Relaxed structures from a DFT study of AlI adsorbed on Mo(111)

They can include metastable forms and reference structures, such as a clean host or a free molecule. Learned potentials proposed many of the starting structures, and made any amorphous part.

A slab (AlIMo84), relaxed in rev-vdW-DF2 with the first 42 atoms held:
86
Lattice="11.7814 0 0 -5.8907 10.203 0 0 0 25" pbc="T T F"
Mo 9.257 0.486 6
Mo 1.683 1.943 6
Mo 5.891 3.401 6
Mo -1.683 4.859 6
Mo 2.525 6.316 6
Mo 6.732 7.774 6
Mo -0.841 9.231 6
Mo 6.732 0.972 6.909
Mo -0.841 2.429 6.909
Mo 3.366 3.887 6.909
Mo 7.574 5.344 6.909
Mo 0 6.802 6.909
Mo 4.208 8.26 6.909
Mo -3.366 9.717 6.909
Mo 0 0 7.818
Mo 4.208 1.458 7.818
Mo 8.415 2.915 7.818
Mo 0.842 4.373 7.818
Mo 5.049 5.83 7.818
Mo -2.525 7.288 7.818
Mo 1.683 8.745 7.818
Mo 9.257 0.486 8.727
Mo 1.683 1.943 8.727
Mo 5.891 3.401 8.727
Mo -1.683 4.859 8.727
Mo 2.525 6.316 8.727
Mo 6.732 7.774 8.727
Mo -0.841 9.231 8.727
Mo 6.732 0.972 9.636
Mo -0.841 2.429 9.636
Mo 3.366 3.887 9.636
Mo 7.574 5.344 9.636
Mo 0 6.802 9.636
Mo 4.208 8.26 9.636
Mo -3.366 9.717 9.636
Mo 0 0 10.545
Mo 4.208 1.458 10.545
Mo 8.415 2.915 10.545
Mo 0.842 4.373 10.545
Mo 5.049 5.83 10.545
Mo -2.525 7.288 10.545
Mo 1.683 8.745 10.545
Mo 9.258 0.486 11.468
Mo 1.675 1.946 11.465
Mo 5.891 3.404 11.452
Mo -1.679 4.859 11.47
Mo 2.524 6.322 11.47
Mo 6.735 7.775 11.471
Mo -0.84 9.222 11.467
Mo 6.731 0.954 12.39
Mo -0.842 2.428 12.4
Mo 3.353 3.884 12.389
Mo 7.578 5.347 12.393
Mo -0.004 6.797 12.404
Mo 4.204 8.255 12.403
Mo -3.366 9.71 12.388
Mo 4.192 1.442 13.24
Mo 8.415 2.911 13.285
Mo 0.857 4.375 13.299
Mo 5.041 5.835 13.287
Mo -2.539 7.276 13.303
Mo 1.671 8.762 13.297
Mo -5.888 10.202 13.287
Mo 5.87 3.376 14.128
Mo 9.259 0.489 14.292
Mo 1.699 1.949 14.272
Mo -1.679 4.85 14.295
Mo 2.519 6.332 14.296
Mo 6.725 7.766 14.298
Mo -0.855 9.244 14.277
Mo -0.811 2.429 15.021
Mo -0.008 6.807 15.023
Mo 4.196 8.288 15.026
Mo -3.361 9.723 15.02
Mo 6.698 1.004 15.061
Mo 3.399 3.868 15.058
Mo 7.557 5.319 15.066
Mo 0.002 0.002 15.737
Mo 1.67 8.756 15.75
Mo 8.429 2.893 15.76
Mo 0.846 4.386 15.752
Mo 5.014 5.847 15.758
Mo -2.526 7.293 15.757
Mo 4.137 1.387 15.87
Al 5.903 3.421 16.754
I 4.488 1.824 18.609

A slab (AlIMo84), relaxed in rev-vdW-DF2 with the first 42 atoms held:
86
Lattice="11.7814 0 0 -5.8907 10.203 0 0 0 25" pbc="T T F"
Mo 9.257 0.486 6
Mo 1.683 1.943 6
Mo 5.891 3.401 6
Mo -1.683 4.859 6
Mo 2.525 6.316 6
Mo 6.732 7.774 6
Mo -0.841 9.231 6
Mo 6.732 0.972 6.909
Mo -0.841 2.429 6.909
Mo 3.366 3.887 6.909
Mo 7.574 5.344 6.909
Mo 0 6.802 6.909
Mo 4.208 8.26 6.909
Mo -3.366 9.717 6.909
Mo 0 0 7.818
Mo 4.208 1.458 7.818
Mo 8.415 2.915 7.818
Mo 0.842 4.373 7.818
Mo 5.049 5.83 7.818
Mo -2.525 7.288 7.818
Mo 1.683 8.745 7.818
Mo 9.257 0.486 8.727
Mo 1.683 1.943 8.727
Mo 5.891 3.401 8.727
Mo -1.683 4.859 8.727
Mo 2.525 6.316 8.727
Mo 6.732 7.774 8.727
Mo -0.841 9.231 8.727
Mo 6.732 0.972 9.636
Mo -0.841 2.429 9.636
Mo 3.366 3.887 9.636
Mo 7.574 5.344 9.636
Mo 0 6.802 9.636
Mo 4.208 8.26 9.636
Mo -3.366 9.717 9.636
Mo 0 0 10.545
Mo 4.208 1.458 10.545
Mo 8.415 2.915 10.545
Mo 0.842 4.373 10.545
Mo 5.049 5.83 10.545
Mo -2.525 7.288 10.545
Mo 1.683 8.745 10.545
Mo 9.251 0.488 11.465
Mo 1.678 1.947 11.461
Mo 5.897 3.407 11.465
Mo -1.681 4.855 11.465
Mo 2.525 6.316 11.473
Mo 6.729 7.771 11.465
Mo -0.836 9.227 11.459
Mo 6.727 0.97 12.4
Mo -0.847 2.423 12.401
Mo 3.368 3.877 12.403
Mo 7.577 5.341 12.4
Mo -0.001 6.795 12.403
Mo 4.206 8.258 12.403
Mo -3.366 9.714 12.358
Mo 4.203 1.455 13.238
Mo 11.775 0 13.277
Mo 8.409 2.913 13.298
Mo 0.839 4.372 13.294
Mo 5.038 5.825 13.293
Mo -2.528 7.284 13.272
Mo 1.681 8.744 13.294
Mo 6.721 7.765 14.244
Mo -0.832 9.241 14.245
Mo 9.252 0.486 14.284
Mo 1.684 1.955 14.251
Mo 5.877 3.386 14.274
Mo -1.688 4.858 14.287
Mo 2.519 6.314 14.303
Mo 6.696 0.975 15.033
Mo -0.834 2.414 15.027
Mo 3.376 3.848 15.034
Mo 7.571 5.349 15.024
Mo -0.029 6.811 15.027
Mo 4.216 8.267 15.031
Mo -3.355 9.731 14.987
Mo 8.41 2.914 15.742
Mo 0.832 4.373 15.736
Mo 5.043 5.824 15.737
Mo 1.679 8.745 15.738
Mo 4.187 1.441 15.85
Mo -2.547 7.335 15.776
Mo -5.844 10.19 15.776
Al -3.663 9.35 17.515
I 3.859 1.113 18.617
